Relaxed surfaces of ScGaTeO6 (P321)

Miller indices refer to the conventional cell with roughly a = 8.6 Å, c = 4.7 Å. A slab's termination, or an adsorbate's site, needn't be the most stable one. Unless it was free, the lattice is the bulk crystal's, which may come from another functional.

A (30-32) slab (21 Ga, 126 O, 21 Sc and 21 Te atoms), relaxed in r2SCAN+rVV10:
189
Lattice="8.5714 0 0 0 20.4225 0 0 0 27.9848" pbc="T T F"
O 0.895 18.326 7.11
O 6.989 11.411 7.64
O 6.65 18.446 7.868
O 5.785 6.515 8.332
O 0.146 13.346 8.414
O 5.652 13.74 8.495
O 8.427 0.032 8.632
Te 8.471 18.583 8.561
O 8.452 6.924 8.832
Sc 6.789 8.091 8.813
O 2.985 13.678 8.756
Te 8.374 11.594 8.913
Ga 5.585 11.827 8.883
Sc 7.571 14.943 8.974
O 5.749 16.156 8.988
Sc 7.37 1.607 9.129
O 8.559 2.995 9.117
O 8.528 9.717 9.126
O 5.469 9.787 9.064
Te 4.25 14.969 9.095
O 3.117 16.435 9.123
O 0.115 16.541 9.091
O 5.678 3.057 9.151
Ga 5.95 4.974 9.188
O 2.86 2.756 9.292
O 2.748 9.408 9.409
Ga 5.749 18.022 9.401
O 1.459 18.597 9.946
O 1.235 11.613 10.171
O 4.216 11.688 10.168
O 7.042 11.949 10.191
Ga 1.307 3.25 10.325
O 4.371 4.906 10.265
O 1.471 5.206 10.333
O 7.331 18.496 10.281
Ga 1.652 16.723 10.369
O 4.306 18.712 10.359
Te 4.243 2.972 10.515
O 7.245 5.064 10.53
Te 4.203 9.756 10.51
Sc 2.621 20.181 10.458
Te 0.022 6.441 10.612
Ga 1.292 9.596 10.671
Sc 2.627 13.002 10.712
O 4.363 1.069 10.833
Sc 3.126 6.411 10.783
O 1.294 1.164 10.895
O 7.199 7.778 10.864
O 4.523 7.885 10.86
O 4.297 14.541 10.903
O 1.373 14.714 10.854
O 1.423 7.694 10.961
O 7.199 14.718 10.966
O 7.134 0.982 11.097
O 2.859 3.275 11.814
O 5.636 9.94 11.836
O 5.561 3.043 11.93
O 2.888 9.961 11.906
O 0.271 16.727 11.922
O 5.713 16.973 11.923
O 0.073 3.122 12.022
O 2.951 16.931 12.043
O 8.544 10.056 12.107
Sc 6.979 11.546 12.196
Ga 5.635 15.048 12.179
Te 0.02 1.238 12.305
Ga 5.991 8.037 12.302
Te 0.07 14.864 12.251
Te 4.304 18.241 12.28
Sc 7.512 18.254 12.279
Ga 5.593 1.034 12.414
O 2.952 19.615 12.444
Sc 7.019 4.392 12.505
O 8.534 5.987 12.499
O 5.71 19.509 12.546
O 0.042 12.959 12.584
O 5.621 13.004 12.562
O 0.239 19.775 12.608
O 5.669 6.091 12.695
O 2.851 12.753 12.748
O 2.889 6.087 12.757
O 7.165 15.155 13.444
O 1.415 1.328 13.643
O 7.173 1.354 13.6
O 4.512 8.102 13.692
O 1.331 14.858 13.669
O 4.344 14.935 13.652
O 4.266 1.445 13.829
Sc 2.735 2.986 13.814
O 1.441 8.344 13.752
O 7.249 8.299 13.786
Ga 1.268 6.413 13.856
Te 4.314 13.034 13.938
Te 4.314 6.226 14.046
Te 0.053 9.63 13.992
Sc 3.18 9.63 13.992
Ga 1.727 19.841 13.992
Ga 1.268 12.847 14.129
O 1.441 10.916 14.233
O 7.249 10.961 14.199
Sc 2.735 16.275 14.171
O 4.266 17.816 14.155
O 4.344 4.326 14.332
O 1.331 4.403 14.316
O 4.512 11.158 14.293
O 1.415 17.932 14.341
O 7.173 17.906 14.385
O 7.165 4.105 14.541
O 2.851 6.508 15.237
O 2.889 13.173 15.228
O 5.669 13.17 15.289
O 0.042 6.302 15.401
O 5.621 6.256 15.423
O 0.239 19.908 15.377
O 5.71 20.174 15.439
O 8.534 13.273 15.486
Sc 7.019 14.868 15.479
O 2.952 20.068 15.54
Ga 5.593 18.227 15.571
Te 4.304 1.02 15.705
Sc 7.512 1.006 15.706
Te 0.07 4.396 15.734
Ga 5.991 11.223 15.682
Te 0.02 18.022 15.68
Ga 5.635 4.212 15.805
Sc 6.979 7.714 15.789
O 2.951 2.33 15.941
O 8.544 9.204 15.877
O 0.073 16.138 15.963
O 5.713 2.287 16.062
O 0.271 2.533 16.063
O 2.888 9.299 16.079
O 5.636 9.32 16.149
O 5.561 16.217 16.054
O 2.859 15.985 16.171
O 7.134 18.279 16.887
O 7.199 4.543 17.019
O 1.423 11.566 17.024
O 1.373 4.547 17.13
O 4.297 4.72 17.082
O 4.523 11.376 17.124
O 7.199 11.482 17.12
O 1.294 18.096 17.09
Sc 3.126 12.849 17.202
O 4.363 18.191 17.152
Sc 2.627 6.258 17.273
Ga 1.292 9.664 17.314
Te 0.022 12.819 17.373
Te 4.203 9.504 17.475
O 7.245 14.197 17.454
Te 4.243 16.288 17.47
Sc 2.621 19.502 17.527
O 4.306 0.548 17.626
Ga 1.652 2.538 17.616
O 7.331 0.765 17.704
O 1.471 14.054 17.652
O 4.371 14.354 17.72
Ga 1.307 16.011 17.66
O 7.042 7.311 17.794
O 1.235 7.648 17.814
O 4.216 7.572 17.817
O 1.459 0.664 18.038
Ga 5.749 1.239 18.584
O 2.748 9.852 18.576
O 2.86 16.505 18.693
Ga 5.95 14.287 18.797
O 5.678 16.203 18.834
O 0.115 2.72 18.894
O 3.117 2.825 18.861
Te 4.25 4.292 18.889
O 5.469 9.473 18.921
O 8.528 9.543 18.858
O 8.559 16.265 18.867
Sc 7.37 17.653 18.856
O 5.749 3.105 18.996
Sc 7.571 4.318 19.01
Ga 5.585 7.433 19.102
Te 8.374 7.666 19.072
O 2.985 5.583 19.229
Sc 6.789 11.169 19.172
O 8.452 12.337 19.153
Te 8.471 0.677 19.424
O 8.427 19.228 19.353
O 5.652 5.52 19.49
O 0.146 5.914 19.57
O 5.785 12.745 19.653
O 6.65 0.815 20.117
O 6.989 7.849 20.345
O 0.895 0.935 20.875

A (11-20) slab (9 Ga, 54 O, 9 Sc and 9 Te atoms), relaxed in r2SCAN+rVV10 with the first 27 atoms held:
81
Lattice="4.6747 0 0 0 14.8461 0 0 0 26.7853" pbc="T T F"
Sc 0 2.735 11.736
Sc 0 12.111 11.736
O 1.266 4.337 11.842
O 3.409 10.509 11.842
O 3.368 5.752 11.915
O 1.307 9.094 11.915
O 3.606 0.852 11.969
O 1.069 13.995 11.969
Sc 0 7.423 12.187
Te 0 0 13.315
O 1.069 1.591 13.25
O 3.368 3.335 13.319
Te 2.32 4.949 13.315
Te 2.354 9.897 13.315
O 1.307 11.511 13.319
O 3.606 13.255 13.25
O 1.266 6.53 13.521
O 3.409 8.316 13.521
Ga 2.337 2.209 14.59
O 1.266 3.979 14.58
O 3.409 10.867 14.58
Ga 2.337 12.637 14.59
O 3.606 0.74 14.725
O 3.368 5.759 14.71
O 1.307 9.087 14.71
O 1.069 14.106 14.725
Ga 2.337 7.423 15.05
O 3.308 3.046 7.479
O 1.367 11.8 7.479
O 0.754 6.278 7.634
O 3.921 8.568 7.634
O 1.14 1.602 7.741
O 3.535 13.244 7.741
Sc 0 0 8.058
Sc 4.433 4.561 8.068
Sc 0.242 10.285 8.068
Te 2.323 2.405 8.945
Te 0 7.423 8.905
Te 2.351 12.441 8.945
O 3.344 5.979 9.004
O 1.331 8.867 9.004
O 1.33 4.036 9.126
O 3.345 10.81 9.126
O 3.398 0.855 9.272
O 1.277 13.991 9.272
O 3.514 3.462 10.128
O 1.161 11.384 10.128
Ga 2.264 5.245 10.355
O 0.952 6.622 10.417
O 3.723 8.224 10.417
Ga 2.411 9.602 10.355
O 1.375 1.693 10.491
O 3.3 13.153 10.491
Ga 2.337 0 10.803
Sc 4.629 4.695 15.955
Sc 0.046 10.151 15.955
O 1.355 1.621 16.244
O 3.334 3.15 16.166
O 1.341 11.696 16.166
O 3.319 13.225 16.244
O 1.071 6.563 16.276
O 3.603 8.283 16.276
Sc 0 0 16.445
O 1.077 4.018 17.529
O 3.596 5.869 17.466
O 1.079 8.977 17.466
O 3.598 10.828 17.529
Te 2.309 2.54 17.687
Te 0 7.423 17.67
Te 2.366 12.307 17.687
O 3.531 1.026 17.802
O 1.143 13.821 17.802
Ga 2.164 5.262 18.484
Ga 2.51 9.585 18.484
Ga 2.337 0 18.888
O 3.084 3.705 18.974
O 1.084 6.62 19.017
O 3.591 8.227 19.017
O 1.59 11.141 18.974
O 1.397 1.539 19.067
O 3.278 13.307 19.067

A (10-10) slab (6 Ga, 36 O, 6 Sc and 6 Te atoms), relaxed in r2SCAN+rVV10:
54
Lattice="4.6747 0 0 0 8.5714 0 0 0 29.2112" pbc="T T F"
O 1.277 7.417 7.427
O 1.579 1.547 7.587
O 1.514 4.361 7.601
Sc 0.354 5.725 8.123
Te 2.23 0.048 8.479
Ga 2.252 3.057 8.636
O 3.357 7.198 9.123
O 3.44 1.383 9.216
O 3.69 4.306 9.231
O 1.111 5.638 10.072
O 1.251 8.399 10.062
O 1.095 2.84 10.181
Sc 4.635 1.143 10.932
Te 0.006 4.266 10.866
Ga 2.385 6.841 10.883
O 3.593 2.879 11.631
O 3.62 5.621 11.711
O 3.405 8.337 11.791
O 1.057 4.33 12.475
O 1.306 1.382 12.584
O 1.315 7.154 12.562
Ga 2.325 2.995 13.098
Te 2.349 8.55 13.379
Sc 0.008 5.843 13.618
O 3.418 1.449 13.974
O 3.36 4.266 14.212
O 3.413 7.285 14.339
O 1.261 2.999 14.872
O 1.314 8.552 14.999
O 1.256 5.734 15.237
Sc 4.667 1.558 15.593
Te 2.326 4.264 15.832
Ga 2.35 7.281 16.113
O 3.36 2.868 16.649
O 3.368 5.667 16.627
O 3.617 0.045 16.736
O 1.27 4.051 17.42
O 1.055 1.335 17.5
O 1.082 7.165 17.58
Ga 2.29 2.556 18.328
Sc 0.039 5.429 18.279
Te 4.669 8.552 18.345
O 3.58 7.126 19.03
O 3.564 1.353 19.139
O 3.424 4.113 19.15
O 0.985 0.02 19.98
O 1.235 5.669 19.996
O 1.318 2.913 20.088
Ga 2.422 7.342 20.575
Te 2.445 4.333 20.732
Sc 4.32 1.439 21.088
O 3.161 0.076 21.611
O 3.096 5.833 21.624
O 3.398 3.131 21.784

A (30-32) slab (21 Ga, 126 O, 21 Sc and 21 Te atoms), relaxed in r2SCAN+rVV10:
189
Lattice="8.5714 0 0 0 20.4225 0 0 0 27.6959" pbc="T T F"
O 2.752 19.952 7.495
O 2.647 6.418 7.705
O 1.511 15.099 8.194
O 4.388 1.547 8.281
O 4.445 8.438 8.348
O 1.41 1.828 8.359
O 1.261 8.818 8.474
O 7.321 1.864 8.551
O 1.472 4.295 8.579
O 4.167 15.52 8.696
Sc 2.507 16.677 8.669
Ga 1.324 20.381 8.741
Sc 3.202 3.123 8.765
O 4.518 4.773 8.823
Te 4.159 6.672 8.792
O 4.146 11.422 8.848
Te 4.11 20.193 8.777
Te 0.024 3.163 8.868
O 7.391 4.587 8.924
Sc 2.841 10.008 8.88
O 1.178 18.365 8.92
Ga 1.406 7.147 9.009
O 4.258 18.314 9.022
O 1.341 11.668 9.055
Ga 1.654 13.553 9.052
O 7.098 11.305 9.203
O 7.028 17.992 9.27
O 5.803 6.704 9.823
Ga 5.442 11.826 10.011
O 5.558 20.238 10.004
O 8.514 20.266 10.029
O 2.775 0.093 10.055
O 0.053 13.528 10.115
O 2.939 6.811 10.214
O 8.535 6.912 10.212
O 5.719 13.769 10.16
Ga 6.112 4.827 10.304
Sc 7.022 8.477 10.253
Te 8.491 11.608 10.415
O 2.954 13.645 10.394
Te 8.482 18.337 10.372
Sc 6.967 1.202 10.516
Te 4.292 15.026 10.475
Ga 5.574 18.184 10.536
O 0.028 2.76 10.694
O 5.678 2.904 10.691
O 5.564 9.7 10.716
Sc 7.379 14.996 10.669
O 2.899 16.361 10.728
O 0.219 16.465 10.732
O 2.911 2.936 10.762
O 8.568 9.724 10.848
O 5.695 16.276 10.83
O 2.822 9.556 10.918
O 4.538 4.92 11.705
O 7.158 11.932 11.724
O 1.342 18.521 11.696
O 1.423 5.168 11.825
O 1.279 11.668 11.806
O 4.353 11.699 11.797
O 7.164 18.545 11.766
O 7.247 5.094 11.885
Ga 1.33 3.252 12.004
O 4.256 18.66 11.962
Te 4.342 3.051 12.068
Te 0.012 6.438 12.11
Te 4.293 9.818 12.099
Sc 2.672 20.14 12.053
Sc 3.187 6.388 12.247
Ga 1.694 16.616 12.168
O 7.201 7.783 12.273
Ga 1.287 9.657 12.295
O 1.328 1.203 12.384
O 4.307 1.151 12.412
O 1.417 7.701 12.408
Sc 2.747 12.972 12.377
O 4.249 14.574 12.366
O 4.471 7.938 12.47
O 7.131 0.95 12.566
O 1.379 14.677 12.58
O 7.16 14.693 12.647
O 2.873 3.357 13.26
O 2.875 9.989 13.41
O 0.039 3.126 13.471
O 5.589 3.061 13.496
O 5.657 9.928 13.478
O 0.225 16.695 13.573
O 2.962 16.903 13.643
O 5.723 16.944 13.619
O 8.519 10.037 13.712
Sc 7.004 11.583 13.66
Ga 5.542 15.011 13.741
Te 0.02 1.232 13.764
Ga 5.998 8.025 13.848
Te 4.338 18.236 13.848
Sc 7.468 18.236 13.848
Te 0.02 14.818 13.932
Ga 5.542 1.039 13.955
Sc 7.004 4.467 14.036
O 8.519 6.013 13.984
O 5.723 19.529 14.077
O 2.962 19.57 14.053
O 0.225 19.777 14.123
O 5.657 6.122 14.218
O 0.039 12.924 14.225
O 5.589 12.99 14.2
O 2.875 6.062 14.286
O 2.873 12.693 14.436
O 7.16 1.358 15.049
O 1.379 1.373 15.116
O 7.131 15.1 15.13
O 4.471 8.113 15.226
O 4.249 1.476 15.33
Sc 2.747 3.078 15.319
O 1.417 8.349 15.288
O 1.328 14.847 15.312
O 4.307 14.899 15.284
Ga 1.287 6.393 15.401
O 7.201 8.267 15.423
Sc 3.187 9.662 15.449
Ga 1.694 19.857 15.528
Te 4.293 6.233 15.597
Te 0.012 9.612 15.586
Te 4.342 12.999 15.628
Sc 2.672 16.333 15.643
Ga 1.33 12.799 15.692
O 4.256 17.813 15.734
O 7.247 10.957 15.811
O 1.279 4.382 15.89
O 4.353 4.351 15.899
O 1.423 10.882 15.871
O 7.164 17.928 15.93
O 7.158 4.118 15.972
O 4.538 11.13 15.991
O 1.342 17.952 16
O 8.568 6.326 16.848
O 2.822 6.494 16.778
O 2.911 13.115 16.934
O 5.695 20.197 16.866
Sc 7.379 1.054 17.027
O 5.564 6.35 16.98
O 5.678 13.146 17.005
O 0.028 13.29 17.001
O 0.219 20.008 16.964
O 2.899 20.112 16.968
Te 4.292 1.024 17.221
Sc 6.967 14.848 17.18
Ga 5.574 18.289 17.16
O 2.954 2.405 17.302
Te 8.491 4.442 17.281
Te 8.482 18.136 17.324
Sc 7.022 7.573 17.443
Ga 6.112 11.223 17.392
O 5.719 2.281 17.536
O 8.535 9.138 17.484
O 2.939 9.24 17.482
O 0.053 2.522 17.581
O 2.775 15.957 17.641
Ga 5.442 4.225 17.685
O 5.558 16.234 17.692
O 8.514 16.206 17.667
O 5.803 9.346 17.873
O 7.028 18.481 18.426
O 7.098 4.745 18.493
Ga 1.654 2.497 18.644
O 1.341 4.382 18.641
Ga 1.406 8.903 18.687
O 4.258 18.159 18.674
O 4.146 4.628 18.848
Sc 2.841 6.043 18.815
O 7.391 11.464 18.772
Te 0.024 12.887 18.828
O 1.178 18.108 18.776
Te 4.159 9.379 18.904
O 4.518 11.278 18.873
Sc 3.202 12.927 18.93
Te 4.11 16.28 18.918
O 4.167 0.53 19
Ga 1.324 16.092 18.955
Sc 2.507 19.796 19.027
O 1.472 11.756 19.117
O 7.321 14.186 19.145
O 1.261 7.232 19.222
O 4.445 7.612 19.347
O 1.41 14.222 19.337
O 4.388 14.503 19.414
O 1.511 0.952 19.502
O 2.647 9.632 19.991
O 2.752 16.521 20.201

A (10-10) slab (6 Ga, 36 O, 6 Sc and 6 Te atoms), relaxed in r2SCAN+rVV10 with the first 21 atoms held:
54
Lattice="4.6747 0 0 0 8.5714 0 0 0 29.0479" pbc="T T F"
O 3.606 4.35 11.69
O 1.069 5.632 12.43
O 1.266 8.365 12.388
O 1.069 2.875 12.542
Sc 0 1.128 13.282
Te 0 4.286 13.282
Ga 2.337 6.836 13.282
O 3.606 2.875 14.022
O 3.606 5.632 14.133
O 3.409 8.365 14.175
O 1.069 4.35 14.873
O 1.307 7.176 14.946
O 1.307 1.4 14.953
Ga 2.337 3.01 15.491
Te 2.354 0 15.756
Sc 0 5.865 16.016
O 3.409 1.473 16.367
O 3.368 4.282 16.617
O 3.409 7.306 16.726
O 1.266 3.02 17.261
O 1.307 8.567 17.37
O 0.964 0.212 7.385
O 1.599 5.817 7.373
O 1.191 3.149 7.507
Ga 1.94 7.486 8.094
Sc 0.155 1.562 8.443
Te 2.26 4.364 8.392
O 3.608 5.599 8.886
O 3.342 2.968 9.129
O 3.307 8.529 9.128
O 1.217 7.302 9.885
O 1.35 4.369 10.044
O 1.245 1.49 10.189
Sc 4.614 5.874 10.577
Te 2.32 0.02 10.791
Ga 2.339 3.007 11.064
O 3.37 1.416 11.588
O 3.353 7.196 11.617
O 1.269 5.764 17.621
Sc 0.022 1.571 17.961
Te 2.309 4.279 18.242
Ga 2.331 7.277 18.481
O 3.38 2.838 18.95
O 3.386 5.669 19.035
O 3.673 -0.001 19.066
O 1.276 4.047 19.816
O 1.228 7.221 20.021
O 1.063 1.396 20.087
Ga 2.62 2.569 20.708
Sc 4.532 5.283 20.75
Te 4.626 8.513 20.695
O 3.411 3.988 21.522
O 3.462 1.115 21.574
O 4.072 7.079 21.724

A (11-20) slab (15 Ga, 90 O, 15 Sc and 15 Te atoms), relaxed in r2SCAN+rVV10 with the first 54 atoms held:
135
Lattice="4.6747 0 0 0 14.8461 0 0 0 35.3567" pbc="T T F"
O 1.266 6.53 13.521
O 3.409 8.316 13.521
Ga 2.337 2.209 14.59
O 1.266 3.979 14.58
O 3.409 10.867 14.58
Ga 2.337 12.637 14.59
O 3.606 0.74 14.725
O 3.368 5.759 14.71
O 1.307 9.087 14.71
O 1.069 14.106 14.725
Ga 2.337 7.423 15.05
Sc 0 4.688 16.021
Sc 0 10.158 16.021
O 3.409 3.086 16.128
O 1.266 11.76 16.128
O 1.307 1.671 16.201
O 3.368 13.175 16.201
O 1.069 6.572 16.254
O 3.606 8.275 16.254
Sc 0 0 16.472
O 3.606 5.832 17.536
O 1.069 9.014 17.536
Te 2.354 2.474 17.6
O 1.307 4.088 17.604
Te 0 7.423 17.6
O 3.368 10.758 17.604
Te 2.32 12.372 17.6
O 3.409 0.893 17.807
O 1.266 13.953 17.807
O 3.409 3.444 18.866
Ga 2.337 5.214 18.876
Ga 2.337 9.632 18.876
O 1.266 11.402 18.866
O 1.307 1.664 18.996
O 1.069 6.683 19.011
O 3.606 8.163 19.011
O 3.368 13.182 18.996
Ga 2.337 0 19.335
Sc 0 2.735 20.307
Sc 0 12.111 20.307
O 1.266 4.337 20.413
O 3.409 10.509 20.413
O 3.606 0.852 20.54
O 3.368 5.752 20.486
O 1.307 9.094 20.486
O 1.069 13.995 20.54
Sc 0 7.423 20.758
O 1.069 1.591 21.821
O 3.606 13.255 21.821
Te 0 0 21.886
O 3.368 3.335 21.89
Te 2.32 4.949 21.886
Te 2.354 9.897 21.886
O 1.307 11.511 21.89
O 3.308 3.04 7.459
O 1.367 11.806 7.459
O 0.742 6.27 7.614
O 3.932 8.576 7.614
O 1.143 1.591 7.713
O 3.531 13.255 7.713
Sc 0 0 8.054
Sc 4.415 4.562 8.068
Sc 0.26 10.284 8.068
Te 2.318 2.399 8.919
Te 0 7.423 8.883
Te 2.357 12.447 8.919
O 3.332 5.988 9.001
O 1.342 8.858 9.001
O 1.321 4.027 9.112
O 3.354 10.819 9.112
O 3.401 0.86 9.268
O 1.274 13.986 9.268
O 3.507 3.472 10.095
O 1.168 11.375 10.095
Ga 2.259 5.23 10.359
O 0.943 6.607 10.397
O 3.732 8.239 10.397
Ga 2.416 9.617 10.359
O 1.373 1.684 10.469
O 3.301 13.162 10.469
Ga 2.337 0 10.815
Sc 4.66 2.728 11.681
Sc 0.015 12.118 11.681
O 1.269 4.315 11.85
O 3.406 10.531 11.85
O 3.35 5.75 11.916
O 1.325 9.096 11.916
O 3.616 0.858 11.974
O 1.059 13.988 11.974
Sc 0 7.423 12.129
O 1.067 1.591 13.246
O 3.607 13.255 13.246
Te 0 0 13.321
O 3.365 3.334 13.299
Te 2.32 4.95 13.325
Te 2.355 9.896 13.325
O 1.31 11.512 13.299
O 1.252 6.519 22.102
O 3.423 8.327 22.102
O 1.264 3.966 23.14
O 3.411 10.88 23.14
Ga 2.322 2.215 23.216
Ga 2.352 12.631 23.216
O 3.613 0.756 23.303
O 3.355 5.787 23.262
O 1.32 9.059 23.262
O 1.062 14.091 23.303
Ga 2.337 7.423 23.654
Sc 4.626 4.702 24.508
Sc 0.049 10.144 24.508
O 1.352 1.621 24.842
O 3.329 3.161 24.757
O 1.346 11.685 24.757
O 3.323 13.225 24.842
O 1.069 6.559 24.86
O 3.606 8.288 24.86
Sc 0 0 25.015
O 3.593 5.872 26.034
O 1.082 8.974 26.034
O 1.074 4.023 26.098
O 3.601 10.823 26.098
Te 2.307 2.546 26.283
Te 0 7.423 26.252
Te 2.368 12.3 26.283
O 3.53 1.029 26.384
O 1.144 13.817 26.384
Ga 2.16 5.268 27.053
Ga 2.515 9.578 27.053
Ga 2.337 0 27.466
O 3.075 3.716 27.566
O 1.083 6.622 27.599
O 3.592 8.224 27.599
O 1.6 11.13 27.566
O 1.399 1.54 27.659
O 3.276 13.306 27.659
